Relaxed structures from a DFT study of interstitial N at the coincidence interface of NiAl(110) with Ta-terminated WC-type TaN(0001)

They can include metastable forms and reference structures, such as a clean host or a free molecule. Learned potentials proposed many of the starting structures, and made any amorphous part.

A periodic cell (Al78N61Ni78Ta80), relaxed in r2SCAN with the first 66 atoms held:
297
Lattice="-8.5906 8.0993 0 -5.7271 -12.149 0 -0.0582 0.4346 23.472" pbc="T T T"
Ni -6.718 -8.091 0.208
Ni -8.602 -3.862 0.227
Ni -9.191 -7.837 0.317
Ni -6.102 -4.305 0.259
Ni -3.56 -4.176 0.258
Ni -12.082 -3.805 0.308
Ni -11.728 -0.152 0.332
Ni -0.564 -0.095 0.284
Ni -8.913 0.208 0.302
Ni -9.167 4.173 0.252
Ni -5.968 4.305 0.345
Al -4.942 -9.923 0.364
Al -4.818 -6.424 0.356
Al -10.448 -5.653 0.384
Al -2.179 -2.166 0.442
Al -10.343 -2.115 0.378
Al -7.555 -1.764 0.414
Al -1.997 1.885 0.4
Al -10.459 2.085 0.374
Al -7.443 2.376 0.408
Al -7.668 6.096 0.378
Al -4.993 -2.033 0.492
Ni -3.462 -0.178 0.512
Ni -6.156 0.343 0.475
Al -4.598 2.141 0.517
Al -7.687 -6.005 0.758
N -4.347 -6.405 20.047
N -5.057 -9.253 20.054
N -7.192 -7.238 20.104
N -9.377 -5.212 20.108
N -6.496 -4.389 20.088
N -3.619 -3.574 20.053
N -11.529 -3.186 20.069
N -8.662 -2.391 20.101
N -5.774 -1.571 20.094
N -2.891 -0.736 20.09
N -10.801 -0.348 20.075
N -7.946 0.446 20.101
N -5.075 1.257 20.11
N -2.199 2.089 20.079
N -10.095 2.502 20.054
N -7.24 3.281 20.074
N -4.354 4.089 20.077
N -9.35 5.323 20.077
N -6.504 6.116 20.08
N -8.64 8.171 20.066
Ta -6.258 -10.439 21.516
Ta -8.389 -8.433 21.543
Ta -5.473 -7.631 21.539
Ta -10.57 -6.49 21.504
Ta -4.807 -4.744 21.475
Ta -12.706 -4.4 21.525
Ta -6.971 -2.798 21.55
Ta -4.045 -1.955 21.532
Ta -12.017 -1.556 21.528
Ta -1.183 -1.141 21.531
Ta -9.159 -0.771 21.541
Ta -11.3 1.288 21.519
Ta -8.502 2.066 21.524
Ta -5.632 2.887 21.543
Ta -10.563 4.123 21.522
Ta -7.689 4.861 21.549
Ta -7.681 -5.612 21.599
Ta -9.924 -3.611 21.555
Ta -6.274 0.002 21.598
Ta -3.388 0.92 21.597
Ni -3.367 -6.093 2.348
Ni -11.92 -1.965 2.337
Ni -6.296 -10.095 2.401
Al -4.803 -8.106 2.392
Ni -11.875 -5.924 2.375
Al -13.403 -3.979 2.353
Al -4.787 -4.037 2.409
Al -1.954 -4.031 2.374
Al -10.428 -3.912 2.393
Ni -8.947 -1.915 2.423
Al -1.947 0.003 2.422
Al -10.422 0.065 2.371
Ni -9.008 2.134 2.377
Al -7.592 4.191 2.378
Ni -9.117 6.124 2.379
Al -7.683 -8.051 2.476
Ni -6.146 -6.055 2.534
Al -7.557 -3.949 2.457
Ni -3.442 -1.992 2.506
Ni -6.201 -1.905 2.536
Al -7.59 0.148 2.45
Al -4.785 0.092 2.515
Ni -3.323 2.076 2.517
Ni -6.134 2.159 2.492
Al -4.741 4.172 2.453
Ni -9.114 -5.971 2.582
Ni -11.924 -3.929 4.365
Ni -3.339 -3.944 4.419
Al -1.901 -1.952 4.45
Al -13.367 -1.939 4.379
Al -10.459 -1.934 4.393
Ni -11.892 0.063 4.382
Ni -0.486 0.068 4.409
Al -10.477 2.109 4.4
Ni -9.049 4.146 4.374
Ni -6.17 4.138 4.447
Al -7.615 6.167 4.397
Al -7.633 -10.037 4.478
Ni -9.072 -7.986 4.521
Ni -6.202 -8.006 4.456
Al -10.514 -5.963 4.512
Al -7.618 -5.984 4.519
Al -4.719 -6.006 4.467
Ni -9.024 -3.96 4.455
Ni -6.17 -3.992 4.479
Al -7.598 -1.931 4.502
Al -4.776 -1.933 4.533
Ni -9.024 0.094 4.456
Ni -6.183 0.118 4.531
Ni -3.334 0.072 4.506
Al -7.613 2.135 4.469
Al -4.746 2.125 4.531
Ni -6.192 -9.99 6.423
Al -4.727 -7.989 6.429
Al -10.482 -3.953 6.439
Al -13.364 -3.941 6.384
Ni -11.912 -1.939 6.372
Al -10.473 0.097 6.427
Al -7.58 4.14 6.435
Al -10.458 4.151 6.426
Ni -9.012 6.165 6.445
Al -7.612 -7.971 6.519
Ni -6.158 -5.98 6.519
Ni -3.301 -5.963 6.463
Ni -11.936 -5.945 6.494
Al -7.585 -3.945 6.506
Al -4.758 -3.936 6.473
Ni -9.033 -1.935 6.456
Ni -3.296 -1.923 6.508
Al -7.614 0.103 6.524
Al -1.876 0.111 6.469
Ni -9.051 2.126 6.469
Ni -3.294 2.15 6.527
Al -4.76 4.156 6.545
Ni -9.054 -5.963 6.564
Ni -6.176 -1.899 6.559
Al -4.726 0.111 6.559
Ni -6.169 2.106 6.553
Ni -12.002 -3.934 8.382
Ni -3.335 -3.891 8.406
Al -13.377 -1.869 8.379
Al -10.439 -1.947 8.411
Ni -11.875 0.067 8.437
Ni -0.43 0.142 8.429
Ni -8.96 4.138 8.383
Al -7.552 -9.933 8.543
Ni -6.119 -7.894 8.497
Al -4.699 -5.912 8.503
Ni -9.028 -3.941 8.466
Al -7.606 -1.913 8.547
Al -1.801 -1.866 8.488
Ni -9.087 0.084 8.502
Al -10.501 2.125 8.473
Al -7.649 2.071 8.549
Al -7.602 6.156 8.536
Ni -9.013 -7.952 8.591
Al -10.539 -6.014 8.553
Al -7.589 -5.903 8.576
Ni -6.127 -3.885 8.586
Al -4.689 -1.848 8.559
Ni -6.179 0.111 8.6
Ni -3.193 0.155 8.555
Al -4.678 2.118 8.586
Ni -6.205 4.063 8.575
Ni -11.938 -1.92 10.2
Al -10.417 4.249 10.206
Al -10.588 -4.014 10.287
Ni -6.058 -9.682 10.537
Al -4.516 -7.85 10.494
Al -13.426 -3.847 10.45
Al -10.502 -0.027 10.527
Al -7.455 -7.68 10.57
Ni -5.914 -5.78 10.606
Ni -3.372 -5.682 10.582
Al -7.67 -4.02 10.565
Al -4.65 -3.586 10.573
Ni -8.97 -1.981 10.587
Ni -6.309 -1.76 10.642
Al -4.612 -0.047 10.578
Al -7.774 0.247 10.583
Al -1.745 0.311 10.559
Ni -5.995 1.915 10.613
Al -7.625 3.793 10.573
Al -4.722 4.126 10.59
Ni -9.29 -5.898 10.741
Ni -2.851 -1.765 10.735
Ni -9.527 2.135 10.722
Ni -3.147 2.263 10.669
Ni -8.876 6.044 10.686
Ni -6.348 6.014 10.699
N -11.614 -3.193 11.665
Ta -12.035 -1.546 12.835
Ta -10.581 4.104 12.832
Ta -6.33 -10.513 12.865
Ta -8.506 -8.46 12.915
Ta -5.667 -7.644 12.89
Ta -10.57 -6.433 12.929
Ta -7.703 -5.664 12.876
Ta -4.866 -4.869 12.916
Ta -9.854 -3.572 12.864
Ta -6.999 -2.772 12.89
Ta -4.201 -1.994 12.877
Ta -1.273 -1.195 12.9
Ta -9.12 -0.718 12.892
Ta -6.281 0.064 12.898
Ta -3.435 0.849 12.897
Ta -11.271 1.287 12.858
Ta -8.34 2.093 12.877
Ta -5.577 2.905 12.915
Ta -12.713 -4.428 12.96
Ta -7.688 4.959 12.957
N -5.098 -9.275 14.329
N -4.373 -6.441 14.341
N -9.37 -5.209 14.35
N -6.523 -4.413 14.345
N -3.668 -3.595 14.322
N -11.52 -3.175 14.347
N -8.666 -2.37 14.337
N -2.948 -0.771 14.342
N -10.819 -0.353 14.325
N -10.073 2.477 14.315
N -7.254 -7.244 14.367
N -5.812 -1.572 14.354
N -7.928 0.46 14.363
N -5.08 1.269 14.362
N -2.243 2.068 14.354
N -7.22 3.307 14.386
N -4.377 4.112 14.388
N -9.379 5.32 14.353
N -6.5 6.126 14.399
N -8.67 8.139 14.36
Ta -11.285 1.266 15.749
Ta -10.571 4.1 15.744
Ta -6.277 -10.479 15.763
Ta -8.425 -8.454 15.787
Ta -5.561 -7.647 15.763
Ta -10.567 -6.418 15.794
Ta -7.711 -5.612 15.778
Ta -4.845 -4.809 15.764
Ta -12.72 -4.398 15.791
Ta -9.85 -3.585 15.77
Ta -6.994 -2.784 15.774
Ta -4.131 -1.975 15.767
Ta -12.004 -1.562 15.757
Ta -1.269 -1.164 15.775
Ta -9.14 -0.755 15.766
Ta -6.275 0.052 15.783
Ta -3.414 0.859 15.781
Ta -8.421 2.079 15.772
Ta -5.558 2.888 15.793
Ta -7.708 4.914 15.796
N -5.077 -9.259 17.203
N -7.227 -7.232 17.222
N -4.361 -6.428 17.198
N -9.367 -5.207 17.227
N -6.516 -4.403 17.218
N -3.642 -3.588 17.2
N -11.516 -3.181 17.213
N -8.657 -2.377 17.219
N -5.794 -1.568 17.221
N -2.931 -0.754 17.218
N -10.804 -0.351 17.204
N -7.94 0.454 17.22
N -5.076 1.262 17.231
N -2.214 2.076 17.219
N -10.09 2.485 17.197
N -7.226 3.287 17.227
N -4.362 4.097 17.231
N -9.377 5.317 17.212
N -6.508 6.128 17.23
N -8.659 8.156 17.214
Ta -6.265 -10.467 18.648
Ta -5.549 -7.631 18.648
Ta -4.835 -4.798 18.636
Ta -11.993 -1.561 18.645
Ta -11.278 1.275 18.638
Ta -10.561 4.112 18.638
Ta -8.412 -8.448 18.666
Ta -10.561 -6.429 18.663
Ta -7.698 -5.614 18.682
Ta -12.709 -4.399 18.656
Ta -9.847 -3.592 18.665
Ta -6.986 -2.78 18.666
Ta -4.116 -1.961 18.657
Ta -1.253 -1.153 18.657
Ta -9.132 -0.76 18.66
Ta -6.266 0.049 18.679
Ta -3.402 0.866 18.676
Ta -8.419 2.073 18.656
Ta -5.553 2.878 18.672
Ta -7.701 4.912 18.663

A periodic cell (Al78N61Ni78Ta80), relaxed in r2SCAN with the first 66 atoms held:
297
Lattice="-8.5906 8.0993 0 -5.7271 -12.149 0 -0.0582 0.4346 23.472" pbc="T T T"
Ni -6.718 -8.091 0.208
Ni -8.602 -3.862 0.227
Ni -9.191 -7.837 0.317
Ni -6.102 -4.305 0.259
Ni -3.56 -4.176 0.258
Ni -12.082 -3.805 0.308
Ni -11.728 -0.152 0.332
Ni -0.564 -0.095 0.284
Ni -8.913 0.208 0.302
Ni -9.167 4.173 0.252
Ni -5.968 4.305 0.345
Al -4.942 -9.923 0.364
Al -4.818 -6.424 0.356
Al -10.448 -5.653 0.384
Al -2.179 -2.166 0.442
Al -10.343 -2.115 0.378
Al -7.555 -1.764 0.414
Al -1.997 1.885 0.4
Al -10.459 2.085 0.374
Al -7.443 2.376 0.408
Al -7.668 6.096 0.378
Al -4.993 -2.033 0.492
Ni -3.462 -0.178 0.512
Ni -6.156 0.343 0.475
Al -4.598 2.141 0.517
Al -7.687 -6.005 0.758
N -4.347 -6.405 20.047
N -5.057 -9.253 20.054
N -7.192 -7.238 20.104
N -9.377 -5.212 20.108
N -6.496 -4.389 20.088
N -3.619 -3.574 20.053
N -11.529 -3.186 20.069
N -8.662 -2.391 20.101
N -5.774 -1.571 20.094
N -2.891 -0.736 20.09
N -10.801 -0.348 20.075
N -7.946 0.446 20.101
N -5.075 1.257 20.11
N -2.199 2.089 20.079
N -10.095 2.502 20.054
N -7.24 3.281 20.074
N -4.354 4.089 20.077
N -9.35 5.323 20.077
N -6.504 6.116 20.08
N -8.64 8.171 20.066
Ta -6.258 -10.439 21.516
Ta -8.389 -8.433 21.543
Ta -5.473 -7.631 21.539
Ta -10.57 -6.49 21.504
Ta -4.807 -4.744 21.475
Ta -12.706 -4.4 21.525
Ta -6.971 -2.798 21.55
Ta -4.045 -1.955 21.532
Ta -12.017 -1.556 21.528
Ta -1.183 -1.141 21.531
Ta -9.159 -0.771 21.541
Ta -11.3 1.288 21.519
Ta -8.502 2.066 21.524
Ta -5.632 2.887 21.543
Ta -10.563 4.123 21.522
Ta -7.689 4.861 21.549
Ta -7.681 -5.612 21.599
Ta -9.924 -3.611 21.555
Ta -6.274 0.002 21.598
Ta -3.388 0.92 21.597
Ni -3.388 -6.1 2.348
Ni -11.937 -1.97 2.333
Ni -6.314 -10.112 2.398
Al -4.828 -8.116 2.386
Ni -11.901 -5.938 2.376
Al -4.823 -4.054 2.413
Al -13.419 -3.99 2.353
Al -1.981 -4.041 2.372
Al -10.462 -3.924 2.4
Ni -8.977 -1.931 2.426
Al -1.969 -0.013 2.425
Al -10.444 0.055 2.372
Al -7.62 0.128 2.448
Ni -9.029 2.123 2.374
Al -4.777 4.149 2.448
Al -7.622 4.18 2.373
Ni -9.135 6.113 2.378
Al -7.722 -8.074 2.461
Ni -6.179 -6.077 2.539
Al -7.606 -3.973 2.473
Ni -3.473 -2.01 2.509
Ni -6.244 -1.942 2.539
Al -4.826 0.062 2.514
Ni -3.359 2.043 2.518
Ni -6.173 2.142 2.488
Ni -9.155 -5.992 2.572
Al -4.802 -10.062 4.375
Ni -6.247 -8.04 4.435
Ni -11.962 -3.956 4.379
Ni -3.383 -3.971 4.422
Al -10.503 -1.961 4.404
Al -1.94 -1.976 4.446
Ni -11.926 0.046 4.377
Ni -0.513 0.045 4.406
Al -10.517 2.089 4.399
Ni -9.088 4.119 4.37
Ni -6.231 4.102 4.442
Al -7.658 6.143 4.404
Al -7.681 -10.071 4.458
Ni -9.139 -8.026 4.5
Al -10.572 -5.997 4.512
Al -7.681 -6.02 4.511
Al -4.768 -6.031 4.463
Ni -9.094 -4 4.482
Ni -6.242 -4.026 4.492
Al -7.671 -1.971 4.521
Al -4.84 -1.969 4.531
Ni -3.395 0.04 4.502
Ni -9.074 0.068 4.459
Ni -6.259 0.07 4.535
Al -7.667 2.102 4.47
Al -4.818 2.083 4.512
Ni -6.241 -10.019 6.379
Al -4.783 -8.019 6.408
Ni -3.362 -5.981 6.449
Al -13.409 -3.976 6.399
Ni -11.953 -1.968 6.393
Al -10.533 0.064 6.436
Al -1.939 0.072 6.443
Al -10.515 4.121 6.427
Al -7.655 4.1 6.448
Al -7.693 -8.014 6.472
Ni -12.004 -6.001 6.504
Ni -6.243 -6.014 6.502
Al -10.563 -3.997 6.482
Al -7.693 -3.986 6.538
Al -4.839 -3.967 6.46
Ni -9.136 -1.978 6.507
Ni -3.36 -1.959 6.488
Al -7.7 0.053 6.544
Al -4.816 0.056 6.546
Ni -9.113 2.093 6.475
Ni -6.249 2.055 6.545
Ni -3.398 2.096 6.474
Al -4.845 4.112 6.532
Ni -9.072 6.144 6.456
Ni -9.14 -6.01 6.558
Ni -6.275 -1.949 6.568
Al -4.827 -10.037 8.348
Al -7.696 -10 8.423
Ni -6.223 -7.969 8.427
Ni -3.432 -3.944 8.377
Ni -11.951 0.036 8.423
Ni -0.527 0.132 8.405
Ni -9.055 4.066 8.413
Ni -9.107 -8 8.53
Al -4.799 -5.941 8.473
Ni -12.088 -4.009 8.453
Al -10.591 -2.023 8.519
Al -1.877 -1.935 8.483
Ni -9.201 0.017 8.542
Ni -3.298 0.075 8.506
Al -7.722 2.017 8.545
Al -10.584 2.061 8.48
Al -7.703 6.078 8.532
Al -10.611 -6.048 8.573
Al -7.673 -5.939 8.562
Ni -9.181 -4.001 8.563
Ni -6.219 -3.916 8.566
Al -7.73 -1.963 8.585
Al -4.774 -1.9 8.553
Ni -6.261 0.059 8.609
Al -4.767 2.071 8.565
Ni -6.281 4.027 8.593
Al -2.01 -4.003 10.198
Ni -6.274 -9.945 10.263
Al -4.737 -7.912 10.315
Ni -12.143 -2.169 10.425
Al -7.559 -7.781 10.49
Al -10.822 -4.157 10.517
Al -13.64 -4.139 10.454
Al -10.646 -0.108 10.548
Al -1.896 0.236 10.527
Ni -6.049 -5.846 10.588
Al -7.719 -4.006 10.572
Al -4.785 -3.636 10.562
Ni -9.184 -2.081 10.648
Ni -6.408 -1.764 10.649
Al -4.662 -0.088 10.571
Al -7.845 0.226 10.588
Ni -6.029 1.891 10.622
Ni -3.233 2.237 10.636
Al -7.715 3.704 10.597
Al -4.768 4.126 10.572
Ni -9.203 -5.925 10.705
Ni -3.531 -5.856 10.665
Ni -2.934 -1.865 10.701
Ni -9.022 5.793 10.695
Ni -6.462 5.952 10.699
Ni -9.625 2.038 10.765
N -5.008 -9.261 11.644
Ta -6.217 -10.488 12.827
Ta -10.524 4.113 12.829
Ta -8.499 -8.461 12.903
Ta -5.557 -7.632 12.905
Ta -10.542 -6.409 12.901
Ta -7.665 -5.673 12.877
Ta -4.818 -4.868 12.925
Ta -12.613 -4.395 12.901
Ta -9.752 -3.577 12.895
Ta -6.959 -2.791 12.907
Ta -4.177 -1.993 12.869
Ta -11.944 -1.525 12.904
Ta -1.224 -1.184 12.871
Ta -9.094 -0.73 12.904
Ta -6.271 0.06 12.9
Ta -3.415 0.857 12.879
Ta -11.2 1.294 12.907
Ta -8.31 2.085 12.893
Ta -5.555 2.905 12.909
Ta -7.654 4.97 12.948
N -5.045 -9.271 14.345
N -3.633 -3.591 14.322
N -2.92 -0.768 14.321
N -2.196 2.067 14.325
N -10.032 2.485 14.334
N -9.344 5.333 14.338
N -8.625 8.159 14.328
N -7.205 -7.249 14.357
N -4.332 -6.442 14.365
N -9.327 -5.212 14.351
N -6.487 -4.417 14.353
N -11.461 -3.167 14.353
N -8.618 -2.363 14.364
N -5.785 -1.571 14.359
N -10.764 -0.342 14.371
N -7.899 0.462 14.375
N -5.058 1.27 14.354
N -7.193 3.314 14.383
N -4.351 4.119 14.375
N -6.467 6.143 14.371
Ta -10.543 4.11 15.745
Ta -6.25 -10.478 15.757
Ta -8.395 -8.455 15.773
Ta -5.534 -7.644 15.775
Ta -10.539 -6.417 15.786
Ta -7.679 -5.618 15.779
Ta -4.816 -4.807 15.771
Ta -12.689 -4.387 15.768
Ta -9.821 -3.584 15.778
Ta -6.963 -2.783 15.783
Ta -4.102 -1.97 15.762
Ta -11.966 -1.562 15.778
Ta -1.241 -1.153 15.757
Ta -9.105 -0.751 15.785
Ta -6.246 0.056 15.785
Ta -3.384 0.862 15.767
Ta -11.255 1.272 15.771
Ta -8.392 2.088 15.78
Ta -5.532 2.893 15.787
Ta -7.68 4.924 15.787
N -5.059 -9.26 17.207
N -7.208 -7.234 17.223
N -4.342 -6.425 17.208
N -9.348 -5.21 17.225
N -6.496 -4.403 17.221
N -3.622 -3.583 17.2
N -11.497 -3.184 17.218
N -8.635 -2.376 17.227
N -5.772 -1.565 17.223
N -2.91 -0.75 17.211
N -10.78 -0.348 17.219
N -7.918 0.458 17.227
N -5.056 1.266 17.227
N -2.196 2.077 17.212
N -10.068 2.493 17.204
N -7.206 3.294 17.226
N -4.342 4.099 17.224
N -9.357 5.325 17.205
N -6.489 6.134 17.219
N -8.638 8.158 17.203
Ta -6.255 -10.467 18.645
Ta -4.824 -4.796 18.639
Ta -11.268 1.277 18.646
Ta -10.549 4.116 18.638
Ta -8.403 -8.449 18.662
Ta -5.54 -7.631 18.651
Ta -10.551 -6.428 18.66
Ta -7.688 -5.615 18.682
Ta -12.699 -4.399 18.651
Ta -9.837 -3.593 18.668
Ta -6.975 -2.779 18.67
Ta -4.104 -1.958 18.656
Ta -11.983 -1.561 18.652
Ta -1.242 -1.15 18.651
Ta -9.12 -0.759 18.667
Ta -6.255 0.051 18.68
Ta -3.391 0.868 18.671
Ta -8.407 2.076 18.658
Ta -5.542 2.88 18.67
Ta -7.69 4.916 18.659

A periodic cell (Al78N61Ni78Ta80), relaxed in r2SCAN with the first 66 atoms held:
297
Lattice="-8.5906 8.0993 0 -5.7271 -12.149 0 -0.0582 0.4346 23.472" pbc="T T T"
Ni -6.718 -8.091 0.208
Ni -8.602 -3.862 0.227
Ni -9.191 -7.837 0.317
Ni -6.102 -4.305 0.259
Ni -3.56 -4.176 0.258
Ni -12.082 -3.805 0.308
Ni -11.728 -0.152 0.332
Ni -0.564 -0.095 0.284
Ni -8.913 0.208 0.302
Ni -9.167 4.173 0.252
Ni -5.968 4.305 0.345
Al -4.942 -9.923 0.364
Al -4.818 -6.424 0.356
Al -10.448 -5.653 0.384
Al -2.179 -2.166 0.442
Al -10.343 -2.115 0.378
Al -7.555 -1.764 0.414
Al -1.997 1.885 0.4
Al -10.459 2.085 0.374
Al -7.443 2.376 0.408
Al -7.668 6.096 0.378
Al -4.993 -2.033 0.492
Ni -3.462 -0.178 0.512
Ni -6.156 0.343 0.475
Al -4.598 2.141 0.517
Al -7.687 -6.005 0.758
N -4.347 -6.405 20.047
N -5.057 -9.253 20.054
N -7.192 -7.238 20.104
N -9.377 -5.212 20.108
N -6.496 -4.389 20.088
N -3.619 -3.574 20.053
N -11.529 -3.186 20.069
N -8.662 -2.391 20.101
N -5.774 -1.571 20.094
N -2.891 -0.736 20.09
N -10.801 -0.348 20.075
N -7.946 0.446 20.101
N -5.075 1.257 20.11
N -2.199 2.089 20.079
N -10.095 2.502 20.054
N -7.24 3.281 20.074
N -4.354 4.089 20.077
N -9.35 5.323 20.077
N -6.504 6.116 20.08
N -8.64 8.171 20.066
Ta -6.258 -10.439 21.516
Ta -8.389 -8.433 21.543
Ta -5.473 -7.631 21.539
Ta -10.57 -6.49 21.504
Ta -4.807 -4.744 21.475
Ta -12.706 -4.4 21.525
Ta -6.971 -2.798 21.55
Ta -4.045 -1.955 21.532
Ta -12.017 -1.556 21.528
Ta -1.183 -1.141 21.531
Ta -9.159 -0.771 21.541
Ta -11.3 1.288 21.519
Ta -8.502 2.066 21.524
Ta -5.632 2.887 21.543
Ta -10.563 4.123 21.522
Ta -7.689 4.861 21.549
Ta -7.681 -5.612 21.599
Ta -9.924 -3.611 21.555
Ta -6.274 0.002 21.598
Ta -3.388 0.92 21.597
Ni -3.386 -6.123 2.347
Ni -11.941 -1.986 2.336
Ni -6.313 -10.133 2.411
Al -4.833 -8.135 2.392
Ni -11.902 -5.967 2.376
Al -4.83 -4.081 2.405
Al -1.978 -4.059 2.37
Al -13.418 -4.01 2.358
Al -10.474 -3.944 2.396
Ni -8.986 -1.954 2.424
Al -10.446 0.033 2.371
Al -1.968 -0.035 2.433
Al -7.627 0.103 2.45
Ni -9.027 2.101 2.376
Al -7.623 4.159 2.378
Ni -9.129 6.097 2.38
Al -7.73 -8.105 2.461
Ni -6.187 -6.1 2.533
Al -7.624 -4.002 2.472
Ni -6.259 -1.975 2.53
Ni -3.479 -2.036 2.506
Al -4.838 0.033 2.517
Ni -3.367 2.005 2.53
Ni -6.182 2.116 2.496
Al -4.785 4.115 2.458
Ni -9.171 -6.025 2.568
Ni -6.252 -8.09 4.443
Ni -11.959 -4.005 4.383
Ni -3.392 -4.017 4.412
Al -13.387 -2.01 4.391
Al -10.515 -2.009 4.413
Al -1.944 -2.02 4.437
Ni -11.923 0.006 4.38
Ni -0.501 -0.001 4.424
Al -10.52 2.048 4.395
Ni -9.086 4.081 4.375
Al -7.655 6.095 4.412
Al -7.678 -10.127 4.478
Ni -9.146 -8.085 4.507
Al -10.58 -6.059 4.522
Al -7.694 -6.082 4.504
Al -4.776 -6.084 4.454
Ni -9.119 -4.058 4.47
Ni -6.261 -4.078 4.469
Al -7.693 -2.025 4.515
Al -4.86 -2.02 4.518
Ni -9.089 0.02 4.462
Ni -6.282 0.015 4.539
Ni -3.408 -0.012 4.505
Al -4.831 2.028 4.527
Al -7.681 2.053 4.483
Ni -6.246 4.051 4.465
Ni -6.212 -10.131 6.421
Al -4.776 -8.109 6.405
Ni -3.373 -6.043 6.434
Al -13.384 -4.068 6.423
Al -4.861 -4.049 6.428
Ni -11.944 -2.04 6.432
Al -1.952 -0.008 6.444
Al -10.529 4.053 6.408
Al -7.683 -8.118 6.48
Ni -12.008 -6.104 6.534
Ni -6.247 -6.114 6.489
Al -10.564 -4.09 6.493
Al -7.728 -4.078 6.506
Ni -9.155 -2.053 6.509
Ni -3.386 -2.029 6.462
Al -10.549 -0.008 6.451
Al -7.727 -0.021 6.549
Al -4.844 -0.015 6.543
Ni -9.145 2.017 6.494
Ni -3.41 2.012 6.496
Al -7.684 4.02 6.481
Ni -9.083 6.069 6.45
Ni -9.141 -6.123 6.557
Ni -6.307 -2.038 6.55
Ni -6.28 1.978 6.563
Al -4.855 4.016 6.552
Ni -3.457 -4.026 8.335
Al -7.697 -10.13 8.432
Ni -6.168 -8.144 8.414
Al -13.353 -2.112 8.427
Ni -11.987 -0.061 8.434
Ni -0.532 -0.005 8.395
Ni -9.146 3.968 8.443
Ni -9.073 -8.12 8.547
Al -7.653 -6.089 8.549
Al -4.822 -6.083 8.479
Ni -12.038 -4.186 8.503
Ni -6.278 -4.053 8.456
Al -4.839 -1.973 8.52
Al -1.904 -2.041 8.455
Ni -3.335 -0.029 8.505
Al -10.639 1.956 8.506
Al -7.743 5.967 8.549
Al -10.591 -6.186 8.575
Ni -9.171 -4.125 8.569
Al -10.59 -2.144 8.551
Al -7.741 -2.049 8.585
Ni -9.229 -0.078 8.562
Ni -6.306 0.008 8.605
Al -7.77 1.95 8.559
Al -4.787 1.997 8.575
Ni -6.319 3.933 8.631
Ni -6.261 -10.113 10.273
Al -2.152 -4.151 10.256
Al -4.982 -3.834 10.403
Ni -3.192 -1.97 10.448
Al -4.719 -8.351 10.454
Al -7.429 -8.015 10.495
Al -13.681 -4.214 10.478
Al -1.96 0.07 10.522
Ni -3.659 -6.252 10.63
Ni -6.141 -5.961 10.58
Al -10.724 -4.44 10.566
Al -7.725 -4.049 10.56
Ni -12.023 -2.451 10.578
Ni -6.37 -1.802 10.64
Al -10.685 -0.237 10.574
Al -4.708 -0.057 10.567
Al -7.852 0.155 10.596
Ni -6.097 1.901 10.611
Ni -3.248 2.159 10.635
Al -7.838 3.672 10.6
Al -4.76 4.096 10.579
Ni -8.939 -6.131 10.679
Ni -9.187 -2.152 10.672
Ni -9.17 5.741 10.681
Ni -6.571 5.869 10.701
Ni -9.698 1.94 10.799
N -3.545 -3.552 11.649
Ta -6.244 -10.483 12.767
Ta -8.49 -8.433 12.902
Ta -5.551 -7.592 12.881
Ta -10.536 -6.402 12.886
Ta -7.649 -5.651 12.884
Ta -4.776 -4.827 12.907
Ta -12.615 -4.369 12.896
Ta -9.765 -3.545 12.894
Ta -6.962 -2.768 12.897
Ta -4.135 -1.965 12.884
Ta -11.963 -1.497 12.873
Ta -1.189 -1.141 12.883
Ta -9.104 -0.719 12.912
Ta -6.267 0.077 12.903
Ta -3.397 0.878 12.893
Ta -11.209 1.269 12.905
Ta -8.307 2.082 12.897
Ta -5.555 2.906 12.91
Ta -10.487 4.122 12.892
Ta -7.643 4.978 12.938
N -5.055 -9.248 14.319
N -9.327 -5.194 14.342
N -6.472 -4.401 14.346
N -3.608 -3.572 14.349
N -11.465 -3.151 14.341
N -2.911 -0.751 14.337
N -2.201 2.086 14.324
N -10.029 2.494 14.349
N -8.613 8.172 14.321
N -7.213 -7.232 14.354
N -4.322 -6.415 14.351
N -8.621 -2.354 14.363
N -5.771 -1.559 14.358
N -10.765 -0.331 14.367
N -7.895 0.471 14.378
N -5.051 1.283 14.358
N -7.187 3.32 14.382
N -4.349 4.132 14.368
N -9.33 5.34 14.354
N -6.459 6.153 14.364
Ta -6.245 -10.462 15.735
Ta -8.394 -8.442 15.772
Ta -5.533 -7.634 15.759
Ta -10.536 -6.406 15.779
Ta -7.675 -5.605 15.776
Ta -4.812 -4.797 15.771
Ta -12.683 -4.377 15.764
Ta -9.818 -3.575 15.775
Ta -6.955 -2.773 15.778
Ta -4.095 -1.958 15.774
Ta -11.971 -1.55 15.762
Ta -1.233 -1.144 15.761
Ta -9.103 -0.742 15.786
Ta -6.241 0.063 15.787
Ta -3.381 0.872 15.773
Ta -11.252 1.286 15.772
Ta -8.387 2.095 15.783
Ta -5.528 2.902 15.786
Ta -10.531 4.119 15.769
Ta -7.672 4.932 15.788
N -5.059 -9.252 17.197
N -7.205 -7.227 17.218
N -4.341 -6.418 17.204
N -9.345 -5.202 17.223
N -6.492 -4.396 17.219
N -3.621 -3.576 17.207
N -11.496 -3.175 17.211
N -8.633 -2.37 17.224
N -5.77 -1.559 17.225
N -2.904 -0.742 17.217
N -10.782 -0.343 17.214
N -7.916 0.463 17.228
N -5.053 1.273 17.229
N -2.19 2.086 17.208
N -10.064 2.495 17.212
N -7.201 3.3 17.227
N -4.34 4.107 17.222
N -9.349 5.335 17.214
N -6.485 6.141 17.217
N -8.634 8.169 17.198
Ta -6.253 -10.462 18.64
Ta -5.539 -7.628 18.647
Ta -4.824 -4.793 18.639
Ta -12.698 -4.394 18.648
Ta -11.983 -1.558 18.647
Ta -11.267 1.279 18.646
Ta -10.547 4.12 18.644
Ta -8.401 -8.444 18.661
Ta -10.549 -6.424 18.658
Ta -7.687 -5.611 18.68
Ta -9.836 -3.589 18.666
Ta -6.974 -2.776 18.669
Ta -4.102 -1.954 18.659
Ta -1.239 -1.145 18.653
Ta -9.12 -0.756 18.666
Ta -6.253 0.054 18.68
Ta -3.389 0.872 18.672
Ta -8.406 2.079 18.66
Ta -5.54 2.884 18.67
Ta -7.687 4.92 18.66
